Relaxed point defects in KCuZrS3 (P21/m)

Each is one defect in a periodic cell, named by the atoms that it adds and removes. Nearby atoms may have rearranged, and its site needn't be the most stable one. Unless it was free, the lattice is the bulk crystal's, which may come from another functional.

Cu in place of one S atom (Cu9K8S23Zr8, charge -3, atomic moments summing to 1.3 μB), loosely relaxed in r2SCAN:
48
Lattice="-5.2541 0 -8.4903 8.47 -7.5351 0.0302 -8.47 -7.5351 -0.0302" pbc="T T T"
Zr -8.576 -6.576 -7.533
S -6.69 -8.464 -7.361
S -6.679 -4.719 -7.359
S -6.741 -12.238 -7.322
S 1.737 -8.491 -7.281
S -1.793 -8.49 -7.211
S -1.784 -4.703 -7.21
S -1.89 -12.233 -7.11
Zr -0.009 -10.508 -7.115
Zr -8.473 -10.225 -7.137
S -10.347 -8.479 -7.144
Zr 0.015 -6.608 -7.099
K -4.311 -14.132 -6.425
K -4.272 -10.325 -6.372
K -4.265 -2.858 -6.371
K -4.265 -6.59 -6.327
Cu -7.147 -8.548 -5.127
Cu 1.197 -8.484 -5.071
Cu 1.2 -4.71 -5.079
Cu -7.155 -4.65 -5.126
Cu -8.565 -6.597 -4.783
S -0.1 -10.41 -4.582
S -0.093 -6.597 -4.572
S -0.084 -2.786 -4.58
S -5.147 -12.253 -3.91
S -5.199 -8.453 -3.888
S 3.304 -8.479 -3.877
S -5.204 -4.726 -3.884
Cu -6.53 -6.594 -3.456
Cu -6.449 -10.402 -3.397
Cu 1.987 -10.337 -3.36
Cu 2.019 -6.589 -3.355
K -0.937 -8.517 -2.11
K -0.933 -4.678 -2.103
K -0.981 -12.214 -2.037
K -0.977 -0.977 -2.027
S -3.299 -6.598 -1.575
S -3.425 -10.351 -1.265
Zr 3.2 -8.573 -1.35
Zr -5.173 -8.305 -1.262
Zr -5.162 -4.87 -1.254
Zr 3.201 -4.639 -1.348
S -3.419 -2.837 -1.267
S -7.095 -6.593 -1.219
S 5.013 -6.595 -1.239
S 1.475 -2.819 -1.151
S 1.464 -10.373 -1.137
S 1.498 -6.592 -1.142

Cu in place of one S atom (Cu9K8S23Zr8, charge -2, atomic moments summing to 0.6 μB), relaxed in r2SCAN:
48
Lattice="-5.2541 0 -8.4903 8.47 -7.5351 0.0302 -8.47 -7.5351 -0.0302" pbc="T T T"
Zr -8.465 -6.572 -7.426
S -6.65 -4.704 -7.353
S -6.738 -12.24 -7.314
S -6.677 -8.48 -7.348
S 1.759 -8.488 -7.277
S -1.82 -12.271 -7.188
S -1.79 -8.505 -7.208
S -10.293 -8.449 -7.196
S -1.777 -4.705 -7.208
Zr 0.015 -10.462 -7.126
Zr -8.467 -10.271 -7.142
Zr 0.021 -6.623 -7.093
K -4.286 -14.128 -6.402
K -4.236 -10.358 -6.363
K -4.239 -6.599 -6.366
K -4.226 -2.83 -6.375
Cu -7.148 -8.54 -5.118
Cu 1.198 -8.496 -5.068
Cu -7.166 -4.675 -5.129
Cu 1.193 -4.703 -5.073
Cu -8.6 -6.608 -4.738
S -0.093 -10.433 -4.584
S -0.091 -6.604 -4.57
S -0.084 -2.77 -4.579
S -5.158 -12.249 -3.906
S 3.294 -8.497 -3.873
S -5.184 -8.44 -3.886
S -5.184 -4.728 -3.904
Cu -6.538 -6.587 -3.465
Cu -6.453 -10.39 -3.385
Cu 1.969 -10.359 -3.352
Cu 2.015 -6.596 -3.352
K -0.968 -8.505 -2.121
K -0.939 -4.69 -2.109
K -1.024 -12.196 -2.027
K -0.999 -0.99 -2.018
Zr 3.217 -8.582 -1.351
S -3.352 -6.573 -1.448
Zr -5.266 -4.774 -1.368
Zr 3.2 -4.668 -1.351
S -3.456 -10.333 -1.27
Zr -5.245 -8.306 -1.317
S -3.42 -2.844 -1.287
S -7.124 -6.578 -1.233
S 5.012 -6.604 -1.234
S 1.431 -10.366 -1.131
S 1.5 -6.597 -1.136
S 1.475 -2.817 -1.14

Cu in place of one Zr atom (Cu9K8S24Zr7, charge -3), loosely relaxed in r2SCAN:
48
Lattice="-5.2541 0 -8.4903 8.47 -7.5351 0.0302 -8.47 -7.5351 -0.0302" pbc="T T T"
S -6.715 -12.31 -7.354
S -6.615 -4.554 -7.355
S -6.624 -8.676 -7.349
S 1.763 -8.448 -7.33
S -1.913 -12.071 -7.18
S -10.333 -8.656 -7.241
S -1.795 -8.453 -7.219
S -1.798 -4.765 -7.225
Zr 0.039 -10.443 -7.086
Zr -8.417 -10.25 -7.132
Zr 0.019 -6.598 -7.092
Cu -8.532 -5.818 -7.123
K -4.129 -14.16 -6.386
K -4.393 -6.629 -6.398
K -4.276 -10.338 -6.329
K -4.23 -2.862 -6.336
Cu -7.218 -8.544 -5.131
Cu 1.242 -8.469 -5.113
Cu 1.212 -4.76 -5.107
Cu -7.178 -4.637 -5.088
S -8.469 -6.602 -4.746
S -0.063 -10.325 -4.57
S -0.094 -6.625 -4.572
S -0.073 -2.885 -4.578
S -5.155 -12.288 -3.92
S -5.138 -8.496 -3.851
S 3.335 -8.472 -3.878
S -5.118 -4.716 -3.855
Cu -6.453 -10.399 -3.423
Cu 2.038 -10.336 -3.375
Cu -6.52 -6.586 -3.424
Cu 2 -6.617 -3.382
K -1.009 -12.308 -2.261
K -1.008 -0.921 -2.281
K -1.061 -4.745 -2.106
K -1.058 -8.502 -2.048
Zr 3.186 -8.523 -1.35
Zr 3.185 -4.71 -1.362
S -3.452 -10.415 -1.296
Zr -5.242 -8.474 -1.306
S 4.99 -6.616 -1.267
Zr -5.217 -4.785 -1.331
S -3.445 -2.825 -1.282
S 1.452 -10.375 -1.18
S -7.028 -6.606 -1.182
S 1.442 -6.618 -1.172
S 1.434 -2.867 -1.191
S -3.484 -6.611 -1.122

Cu in place of one Zr atom (Cu9K8S24Zr7, charge -2, atomic moments summing to 0.9 μB), loosely relaxed in r2SCAN:
48
Lattice="-5.2541 0 -8.4903 8.47 -7.5351 0.0302 -8.47 -7.5351 -0.0302" pbc="T T T"
S -6.714 -12.307 -7.35
S -6.597 -8.687 -7.369
S -6.629 -4.579 -7.361
S 1.755 -8.464 -7.323
S -1.903 -12.109 -7.17
Zr -8.405 -10.259 -7.154
S -10.335 -8.636 -7.237
S -1.793 -8.467 -7.208
Cu -8.525 -5.904 -7.186
S -1.792 -4.754 -7.217
Zr 0.033 -10.436 -7.09
Zr 0.013 -6.595 -7.087
K -4.166 -14.16 -6.381
K -4.356 -6.622 -6.412
K -4.254 -10.348 -6.305
K -4.227 -2.862 -6.336
Cu -7.164 -8.54 -5.144
Cu 1.239 -8.474 -5.103
Cu 1.221 -4.743 -5.098
Cu -7.152 -4.644 -5.101
S -8.411 -6.598 -4.841
S -0.055 -10.364 -4.565
S -0.092 -6.614 -4.57
S -0.049 -2.826 -4.582
S -5.158 -12.279 -3.906
S 3.325 -8.477 -3.87
S -5.14 -8.473 -3.84
S -5.123 -4.719 -3.847
Cu -6.496 -6.587 -3.494
Cu -6.445 -10.403 -3.413
Cu 2.03 -10.338 -3.364
Cu 1.991 -6.614 -3.376
K -1.026 -12.301 -2.224
K -1.027 -0.928 -2.234
K -1.071 -8.483 -2.07
K -1.069 -4.741 -2.118
Zr 3.175 -4.726 -1.35
S -3.475 -10.399 -1.306
Zr -5.259 -8.476 -1.264
Zr 3.173 -8.505 -1.344
S 4.99 -6.615 -1.267
Zr -5.246 -4.769 -1.308
S -3.473 -2.834 -1.28
S 1.442 -10.373 -1.167
S -7.044 -6.602 -1.216
S 1.428 -6.613 -1.167
S 1.434 -2.857 -1.177
S -3.497 -6.587 -1.096

Zr in place of one S atom (Cu8K8S23Zr9, charge +2), loosely relaxed in r2SCAN:
48
Lattice="-5.2541 0 -8.4903 8.47 -7.5351 0.0302 -8.47 -7.5351 -0.0302" pbc="T T T"
S -2.609 -7.734 -7.529
S -6.389 -4.91 -7.498
S -6.785 -12.315 -7.432
S -6.637 -8.517 -7.424
S 1.656 -8.469 -7.442
S -1.618 -12.247 -7.289
S -10.249 -8.493 -7.292
S -1.831 -4.602 -7.328
Zr 0.366 -10.617 -7.249
Zr -8.402 -10.353 -7.23
Zr -8.427 -6.742 -7.225
Zr -0.072 -6.569 -7.2
K -4.23 -14.094 -6.406
K -4.184 -10.353 -6.378
K -4.117 -2.655 -6.057
Cu 1.036 -8.507 -5.261
Cu -7.064 -4.844 -5.253
Cu -7.264 -8.504 -5.229
Cu 1.13 -4.773 -5.185
S -0.006 -10.508 -4.812
K -3.193 -6.793 -4.684
S -8.494 -6.606 -4.743
S -0.163 -6.636 -4.685
S -0.115 -2.842 -4.701
S -5.334 -12.361 -4.034
S -5.365 -8.632 -3.888
S 2.965 -8.312 -3.881
S -5.18 -4.684 -3.905
Cu -6.622 -10.503 -3.383
Cu 1.942 -10.36 -3.406
Cu -6.489 -6.631 -3.422
Cu 1.777 -6.474 -2.757
K -1.267 -4.613 -2.458
K -0.979 -12.279 -2.269
K -0.995 -0.964 -2.239
K -0.862 -8.509 -2.147
Zr 3.59 -4.63 -1.604
Zr 3.149 -8.497 -1.462
S -3.326 -10.217 -1.424
Zr -5.33 -8.555 -1.413
S -3.494 -6.665 -1.385
Zr -5.337 -4.77 -1.406
S 5.046 -6.689 -1.349
S -3.53 -2.783 -1.282
S 1.435 -10.415 -1.164
S -7.051 -6.643 -1.198
S 1.459 -3.144 -1.081
Zr 1.388 -5.677 0.005

Zr in place of one S atom (Cu8K8S23Zr9, charge +4), loosely relaxed in r2SCAN:
48
Lattice="-5.2541 0 -8.4903 8.47 -7.5351 0.0302 -8.47 -7.5351 -0.0302" pbc="T T T"
Zr -3.928 -5.596 -8.391
S -2.716 -7.678 -7.573
S -6.806 -12.332 -7.457
S -6.357 -4.922 -7.473
S -6.624 -8.519 -7.438
S 1.651 -8.476 -7.435
S -1.839 -4.626 -7.423
S -1.6 -12.255 -7.289
S -10.233 -8.514 -7.314
Zr 0.377 -10.624 -7.226
Zr -8.349 -10.332 -7.228
Zr -8.447 -6.751 -7.209
Zr -0.06 -6.594 -7.204
K -4.213 -14.102 -6.411
K -4.139 -10.357 -6.369
K -4.028 -2.587 -5.885
Cu 0.996 -8.519 -5.268
Cu -7.256 -8.518 -5.243
Cu -7.053 -4.848 -5.233
Cu 1.093 -4.773 -5.223
S -0.013 -10.523 -4.805
K -3.215 -6.823 -4.674
S -8.473 -6.618 -4.741
S -0.183 -6.631 -4.708
S -0.139 -2.845 -4.73
S -5.374 -12.352 -4.067
S -5.387 -8.657 -3.886
S -5.182 -4.681 -3.882
S 2.846 -8.277 -3.804
Cu -6.662 -10.507 -3.401
Cu 1.909 -10.388 -3.38
Cu -6.49 -6.638 -3.419
Cu 1.889 -6.401 -2.701
K -1.321 -4.617 -2.507
K -0.946 -12.308 -2.271
K -0.84 -8.522 -2.194
K -1.011 -0.955 -2.25
Zr 3.699 -4.577 -1.721
S -3.298 -10.21 -1.438
Zr 3.154 -8.563 -1.423
Zr -5.294 -8.473 -1.432
S -3.484 -6.668 -1.392
S 5.025 -6.678 -1.368
Zr -5.349 -4.757 -1.394
S -3.523 -2.775 -1.271
S -7.037 -6.655 -1.188
S 1.424 -10.428 -1.127
S 1.472 -3.242 -1.109

Zr in place of one S atom (Cu8K8S23Zr9, charge +6), loosely relaxed in r2SCAN:
48
Lattice="-5.2541 0 -8.4903 8.47 -7.5351 0.0302 -8.47 -7.5351 -0.0302" pbc="T T T"
S -6.917 -8.447 -7.379
S -6.581 -12.436 -7.295
S 1.68 -8.717 -7.331
S -1.681 -4.77 -7.285
S -2.072 -12.376 -7.192
Zr -8.221 -10.678 -7.176
Zr -0.16 -10.336 -7.216
S -1.843 -8.486 -7.24
Zr -8.386 -6.491 -7.242
S -6.821 -4.706 -7.224
Zr 0.014 -6.748 -7.09
K -4.363 -14.533 -6.621
K -4.411 -10.177 -6.625
K -4.216 -6.557 -6.436
K -4.152 -3 -6.34
Cu -7.476 -8.545 -5.201
Cu 1.347 -8.47 -5.124
Cu 1.38 -4.833 -5.078
Cu -7.547 -4.722 -4.995
Zr -2.11 -12.372 -4.791
S -8.917 -6.678 -4.664
S -0.015 -3.001 -4.676
S 0.087 -6.669 -4.59
S -0.538 -10.523 -4.525
S -4.644 -12.31 -4.085
S -5.329 -8.467 -4.123
S 3.327 -8.633 -3.956
S -5.459 -4.789 -3.991
Cu -6.406 -10.472 -3.583
Cu -6.683 -6.692 -3.494
Cu 2.257 -6.599 -3.494
Cu 1.948 -10.365 -3.398
K -1.036 -4.812 -2.199
K -1.025 -8.38 -2.143
K -1.071 -1.223 -2.144
K -0.862 -12.304 -1.692
Zr -5.293 -8.589 -1.74
Zr -5.475 -4.783 -1.547
Zr 3.218 -8.491 -1.448
Zr 3.406 -4.775 -1.399
S 5.121 -6.706 -1.295
S 1.602 -6.554 -1.306
S -3.579 -3.02 -1.256
S 1.589 -2.958 -1.312
S -3.422 -10.289 -1.226
S 1.428 -10.342 -1.201
S -7.043 -6.799 -1.241
S -3.629 -6.644 -1.203

Zr in place of one S atom (Cu8K8S23Zr9, charge -2), loosely relaxed in r2SCAN:
48
Lattice="-5.2541 0 -8.4903 8.47 -7.5351 0.0302 -8.47 -7.5351 -0.0302" pbc="T T T"
Zr -3.752 -6.427 -8.149
S -6.09 -5.289 -7.471
S -6.769 -12.319 -7.384
S -6.721 -8.709 -7.436
S -10.23 -8.458 -7.356
S 1.679 -8.389 -7.39
S -1.596 -12.238 -7.329
Zr -8.607 -10.597 -7.273
Zr -0.328 -9.897 -7.252
S -2.207 -8.286 -7.312
Zr -8.285 -6.727 -7.287
S -2.083 -4.722 -7.275
Zr -0.186 -6.569 -7.171
K -4.255 -14.102 -6.449
K -4.34 -10.471 -6.406
K -4.398 -2.716 -6.438
Cu -7.068 -4.791 -5.404
Cu -7.297 -8.534 -5.235
Cu 1.145 -8.416 -5.161
Cu 1.125 -4.732 -5.141
S 0.032 -10.472 -4.795
S -8.457 -6.582 -4.783
K -3.133 -6.601 -4.659
S -0.181 -2.841 -4.671
S -0.149 -6.598 -4.558
S -5.355 -12.32 -3.966
S -5.25 -8.541 -3.991
S 3.126 -8.327 -3.933
S -5.171 -4.605 -3.948
Cu -6.584 -10.383 -3.454
Cu -6.427 -6.566 -3.49
Cu 1.985 -10.299 -3.426
Cu 1.739 -6.546 -2.895
K -0.975 -12.251 -2.249
K -0.984 -0.892 -2.23
K -0.929 -8.586 -2.143
K -0.973 -4.597 -2.122
Zr -5.281 -8.532 -1.475
S -3.442 -10.369 -1.405
Zr 3.224 -8.4 -1.437
S -3.407 -6.595 -1.429
Zr 3.238 -4.742 -1.431
Zr -5.266 -4.641 -1.435
S -6.971 -6.557 -1.269
S 5.068 -6.564 -1.334
S -3.422 -2.75 -1.339
S 1.451 -10.387 -1.198
S 1.429 -2.76 -1.189

Zr in place of one S atom (Cu8K8S23Zr9, charge +3, atomic moments summing to 0.7 μB), loosely relaxed in r2SCAN:
48
Lattice="-5.2541 0 -8.4903 8.47 -7.5351 0.0302 -8.47 -7.5351 -0.0302" pbc="T T T"
Zr -3.898 -5.679 -8.416
S -2.64 -7.723 -7.567
S -6.377 -4.898 -7.479
S -6.784 -12.32 -7.437
S -6.638 -8.512 -7.436
S 1.644 -8.469 -7.432
S -1.63 -12.249 -7.292
S -10.231 -8.495 -7.303
S -1.842 -4.618 -7.331
Zr 0.372 -10.63 -7.236
Zr -8.374 -10.35 -7.223
Zr -8.435 -6.727 -7.221
Zr -0.061 -6.568 -7.185
K -4.219 -14.105 -6.404
K -4.164 -10.359 -6.383
K -4.091 -2.637 -6.02
Cu 1.016 -8.508 -5.254
Cu -7.257 -8.511 -5.24
Cu -7.068 -4.84 -5.24
Cu 1.131 -4.773 -5.19
S -0.024 -10.505 -4.801
K -3.19 -6.782 -4.69
S -8.485 -6.612 -4.741
S -0.152 -6.627 -4.67
S -0.121 -2.844 -4.715
S -5.332 -12.342 -4.042
S -5.364 -8.64 -3.898
S 2.931 -8.297 -3.858
S -5.182 -4.681 -3.901
Cu -6.64 -10.492 -3.392
Cu 1.933 -10.364 -3.412
Cu -6.485 -6.636 -3.429
Cu 1.824 -6.44 -2.742
K -1.284 -4.608 -2.46
K -0.973 -12.3 -2.27
K -0.878 -8.527 -2.177
K -1.001 -0.97 -2.241
Zr 3.601 -4.62 -1.642
Zr 3.172 -8.546 -1.464
S -3.329 -10.235 -1.416
Zr -5.318 -8.519 -1.433
S -3.499 -6.669 -1.397
Zr -5.344 -4.756 -1.411
S 5.029 -6.68 -1.346
S -3.519 -2.783 -1.278
S 1.428 -10.413 -1.165
S -7.039 -6.651 -1.199
S 1.459 -3.181 -1.097

Zr in place of one S atom (Cu8K8S23Zr9, charge +5, atomic moments summing to 0.6 μB), relaxed in r2SCAN:
48
Lattice="-5.2541 0 -8.4903 8.47 -7.5351 0.0302 -8.47 -7.5351 -0.0302" pbc="T T T"
S -6.984 -8.453 -7.38
S -6.575 -12.451 -7.286
S 1.706 -8.71 -7.342
S -1.879 -8.489 -7.254
S -1.711 -4.769 -7.282
S -2.062 -12.353 -7.185
Zr -8.233 -10.716 -7.173
Zr -0.165 -10.372 -7.206
Zr -8.397 -6.432 -7.246
S -6.779 -4.68 -7.211
Zr 0.001 -6.814 -7.097
K -4.369 -14.512 -6.614
K -4.433 -10.186 -6.64
K -4.237 -6.563 -6.467
K -4.169 -2.98 -6.357
Cu -7.487 -8.543 -5.195
Cu 1.361 -8.468 -5.139
Cu 1.368 -4.843 -5.073
Cu -7.523 -4.717 -4.994
Zr -2.11 -12.355 -4.786
S -8.9 -6.661 -4.652
S -0.01 -3.007 -4.66
S 0.081 -6.684 -4.585
S -0.51 -10.518 -4.504
S -4.644 -12.304 -4.068
S -5.327 -8.465 -4.132
S -5.432 -4.784 -3.987
S 3.329 -8.633 -3.95
Cu -6.389 -10.48 -3.584
Cu -6.674 -6.681 -3.496
Cu 2.254 -6.604 -3.493
Cu 1.921 -10.366 -3.416
K -1.032 -4.806 -2.194
K -1.021 -8.388 -2.128
K -1.06 -1.212 -2.127
K -0.864 -12.33 -1.685
Zr -5.273 -8.583 -1.748
Zr -5.45 -4.773 -1.547
Zr 3.209 -8.499 -1.434
Zr 3.4 -4.781 -1.387
S 5.111 -6.716 -1.298
S 1.589 -6.55 -1.309
S -3.577 -3.004 -1.277
S 1.597 -2.943 -1.312
S 1.42 -10.355 -1.211
S -3.417 -10.301 -1.234
S -7.023 -6.798 -1.24
S -3.614 -6.634 -1.228

Zr in place of one S atom (Cu8K8S23Zr9, charge -1, atomic moments summing to 0.6 μB), loosely relaxed in r2SCAN:
48
Lattice="-5.2541 0 -8.4903 8.47 -7.5351 0.0302 -8.47 -7.5351 -0.0302" pbc="T T T"
Zr -3.759 -6.419 -8.166
S -6.709 -8.711 -7.455
S -6.061 -5.321 -7.474
S -6.767 -12.311 -7.377
S -10.224 -8.452 -7.353
S 1.676 -8.384 -7.388
S -1.578 -12.244 -7.333
S -2.211 -8.279 -7.319
Zr -8.307 -6.726 -7.285
S -2.075 -4.7 -7.275
Zr -8.549 -10.534 -7.217
Zr -0.337 -9.894 -7.244
Zr -0.175 -6.568 -7.156
K -4.247 -14.103 -6.457
K -4.319 -10.476 -6.411
K -4.403 -2.708 -6.432
Cu -7.044 -4.81 -5.411
Cu -7.282 -8.554 -5.253
Cu 1.124 -8.424 -5.164
Cu 1.107 -4.72 -5.141
S 0.044 -10.491 -4.803
S -8.439 -6.595 -4.79
K -3.131 -6.602 -4.652
S -0.194 -2.831 -4.663
S -0.143 -6.589 -4.551
S -5.369 -12.323 -3.975
S -5.255 -8.549 -4.001
S 3.093 -8.313 -3.922
S -5.168 -4.605 -3.944
Cu -6.591 -10.382 -3.457
Cu -6.425 -6.569 -3.494
Cu 1.983 -10.304 -3.427
Cu 1.743 -6.542 -2.848
K -0.99 -12.262 -2.259
K -0.935 -8.593 -2.165
K -1.007 -0.871 -2.212
K -0.982 -4.595 -2.112
Zr -5.28 -8.517 -1.485
Zr 3.232 -8.458 -1.457
Zr 3.225 -4.703 -1.482
S -3.457 -10.373 -1.389
S -3.398 -6.602 -1.428
Zr -5.264 -4.679 -1.44
S -6.977 -6.557 -1.272
S 5.021 -6.551 -1.313
S -3.416 -2.757 -1.331
S 1.458 -10.39 -1.197
S 1.43 -2.749 -1.193

Zr in place of one K atom (Cu8K7S24Zr9, charge +3), loosely relaxed in r2SCAN:
48
Lattice="-5.2541 0 -8.4903 8.47 -7.5351 0.0302 -8.47 -7.5351 -0.0302" pbc="T T T"
S -6.631 -8.488 -7.395
Zr -0.116 -6.601 -7.389
S -6.626 -4.699 -7.396
S -6.586 -12.317 -7.336
S -10.213 -8.435 -7.262
S 1.875 -8.41 -7.305
S -1.749 -12.283 -7.232
Zr 0.029 -10.532 -7.168
Zr -8.444 -10.189 -7.199
S -1.732 -8.487 -7.191
S -1.726 -4.701 -7.191
Zr -8.372 -6.586 -7.144
K -4.117 -10.406 -6.315
K -4.196 -6.59 -6.272
K -4.114 -2.777 -6.311
Zr 2.713 -6.589 -5.684
Cu -7.168 -8.462 -5.173
Cu -7.154 -4.728 -5.174
Cu 1.202 -8.778 -5.132
Cu 1.199 -4.41 -5.128
S 0.304 -6.591 -4.755
S -8.46 -6.593 -4.662
S -0.103 -10.462 -4.638
S -0.107 -2.728 -4.64
S -5.208 -12.321 -3.93
S -5.139 -8.503 -3.924
S 3.259 -8.403 -3.899
S -5.129 -4.685 -3.923
Cu 2.001 -10.408 -3.371
Cu -6.479 -10.313 -3.396
Cu -6.433 -6.59 -3.416
Cu 1.988 -6.592 -3.099
K -0.99 -12.286 -2.207
K -1.035 -8.498 -2.203
K -1.035 -4.697 -2.201
K -0.986 -0.909 -2.199
Zr -5.242 -8.426 -1.432
S 4.993 -6.596 -1.355
Zr -5.239 -4.768 -1.431
S -3.455 -10.403 -1.31
Zr 3.161 -8.555 -1.28
S -3.424 -6.597 -1.33
Zr 3.165 -4.634 -1.278
S -3.462 -2.783 -1.315
S 1.469 -10.378 -1.16
S -6.975 -6.593 -1.187
S 1.47 -2.814 -1.151
S 1.468 -6.594 -0.994

Zr in place of one K atom (Cu8K7S24Zr9, charge +2, atomic moments summing to 0.7 μB), loosely relaxed in r2SCAN:
48
Lattice="-5.2541 0 -8.4903 8.47 -7.5351 0.0302 -8.47 -7.5351 -0.0302" pbc="T T T"
S -6.653 -8.48 -7.388
S -6.652 -4.709 -7.392
S -6.588 -12.244 -7.346
S 1.878 -8.48 -7.316
S -10.221 -8.439 -7.274
Zr 0.009 -6.596 -7.281
S -1.751 -12.279 -7.242
Zr 0.017 -10.488 -7.161
Zr -8.456 -10.232 -7.193
S -1.736 -8.488 -7.2
S -1.735 -4.7 -7.201
Zr -8.393 -6.592 -7.143
K -4.119 -10.396 -6.331
K -4.184 -6.592 -6.297
K -4.117 -2.785 -6.326
Zr 2.673 -6.591 -5.73
Cu -7.188 -8.464 -5.167
Cu -7.179 -4.73 -5.168
Cu 1.182 -8.775 -5.125
Cu 1.176 -4.415 -5.123
S -8.482 -6.596 -4.658
S 0.26 -6.595 -4.696
S -0.121 -10.461 -4.633
S -0.126 -2.73 -4.633
S -5.219 -12.314 -3.944
S -5.137 -8.498 -3.936
S 3.252 -8.407 -3.915
S -5.13 -4.691 -3.936
Cu 2.02 -10.408 -3.381
Cu -6.461 -10.312 -3.405
Cu -6.433 -6.592 -3.432
Cu 2.008 -6.592 -3.099
K -0.995 -12.281 -2.196
K -1.016 -8.492 -2.188
K -1.017 -4.701 -2.188
K -0.994 -0.912 -2.191
Zr -5.247 -8.44 -1.437
Zr -5.244 -4.751 -1.436
S -3.448 -10.387 -1.322
Zr 3.209 -8.523 -1.259
S -3.428 -6.596 -1.332
S 5.015 -6.594 -1.338
Zr 3.21 -4.666 -1.26
S -3.448 -2.8 -1.32
S 1.482 -10.366 -1.175
S -6.978 -6.593 -1.204
S 1.483 -2.823 -1.166
S 1.472 -6.593 -0.995

Zr in place of one Cu atom (Cu7K8S24Zr9, charge +3), loosely relaxed in r2SCAN:
48
Lattice="-5.2541 0 -8.4903 8.47 -7.5351 0.0302 -8.47 -7.5351 -0.0302" pbc="T T T"
S -6.682 -12.216 -7.392
S -6.678 -8.455 -7.364
S 1.788 -8.504 -7.361
S -6.681 -4.728 -7.369
Zr 0.153 -6.592 -7.291
S -1.771 -12.241 -7.219
S -10.241 -8.475 -7.25
Zr 0.063 -10.451 -7.092
Zr -8.407 -10.261 -7.123
S -1.749 -8.448 -7.136
Zr -8.449 -6.59 -7.127
S -1.743 -4.737 -7.133
K -4.145 -14.124 -6.451
K -4.185 -10.327 -6.318
K -4.229 -6.587 -6.254
K -4.187 -2.848 -6.325
Cu 1.204 -8.601 -5.164
Cu -7.238 -4.723 -5.151
Cu 1.204 -4.587 -5.165
Cu -7.241 -8.462 -5.148
S -0.033 -6.591 -4.661
S -0.106 -10.385 -4.611
S -8.551 -6.593 -4.644
S -0.105 -2.804 -4.611
S -5.195 -12.144 -3.888
S 3.272 -8.577 -3.86
S -5.213 -8.486 -3.891
S -5.215 -4.697 -3.89
Cu -6.565 -10.3 -3.362
Cu -6.515 -6.592 -3.412
Zr 2.051 -6.594 -3.427
Cu 1.905 -10.416 -3.334
K -1.068 -12.263 -2.22
K -1.068 -0.928 -2.219
K -1.111 -8.514 -2.139
K -1.115 -4.676 -2.146
Zr -5.327 -8.411 -1.408
Zr -5.327 -4.775 -1.406
S -3.475 -10.344 -1.306
S -3.502 -6.593 -1.304
S 4.928 -6.593 -1.294
S -3.478 -2.839 -1.306
S -7.082 -6.593 -1.191
S 1.422 -10.369 -1.101
Zr 3.259 -8.684 -1.093
S 1.453 -6.595 -1.105
Zr 3.265 -4.501 -1.097
S 1.425 -2.818 -1.1

Zr in place of one Cu atom (Cu7K8S24Zr9, charge +2, atomic moments summing to 0.7 μB), loosely relaxed in r2SCAN:
48
Lattice="-5.2541 0 -8.4903 8.47 -7.5351 0.0302 -8.47 -7.5351 -0.0302" pbc="T T T"
S -6.697 -12.231 -7.381
S -6.681 -8.46 -7.357
S 1.78 -8.501 -7.374
S -6.694 -4.725 -7.365
Zr 0.091 -6.621 -7.279
S -1.788 -12.25 -7.211
S -10.241 -8.482 -7.239
Zr 0.02 -10.42 -7.135
Zr -8.41 -10.285 -7.124
S -1.746 -8.445 -7.133
Zr -8.446 -6.584 -7.127
S -1.749 -4.721 -7.105
K -4.162 -14.134 -6.477
K -4.207 -2.87 -6.364
K -4.187 -10.324 -6.341
K -4.215 -6.595 -6.275
Cu 1.231 -8.612 -5.164
Cu -7.243 -4.726 -5.15
Cu -7.236 -8.464 -5.141
Cu 1.218 -4.597 -5.141
S -0.099 -10.382 -4.619
S -8.555 -6.599 -4.64
S 0.015 -6.611 -4.633
S -0.094 -2.809 -4.601
S -5.172 -12.132 -3.857
S 3.357 -8.646 -3.903
S -5.202 -8.479 -3.884
S -5.206 -4.715 -3.893
Cu 1.915 -10.427 -3.351
Cu -6.557 -10.292 -3.356
Cu -6.517 -6.593 -3.407
Zr 2.11 -6.642 -3.386
K -1.077 -12.261 -2.219
K -1.103 -0.93 -2.215
K -1.096 -8.502 -2.146
K -1.099 -4.682 -2.144
Zr -5.312 -8.387 -1.393
Zr -5.301 -4.747 -1.403
S -3.479 -10.321 -1.29
S -3.481 -6.589 -1.297
S 4.91 -6.568 -1.311
S -3.48 -2.867 -1.3
Zr 3.184 -8.62 -1.187
S -7.079 -6.584 -1.189
S 1.394 -10.39 -1.129
Zr 3.23 -4.499 -1.084
S 1.413 -2.776 -1.099
S 1.457 -6.533 -1.042
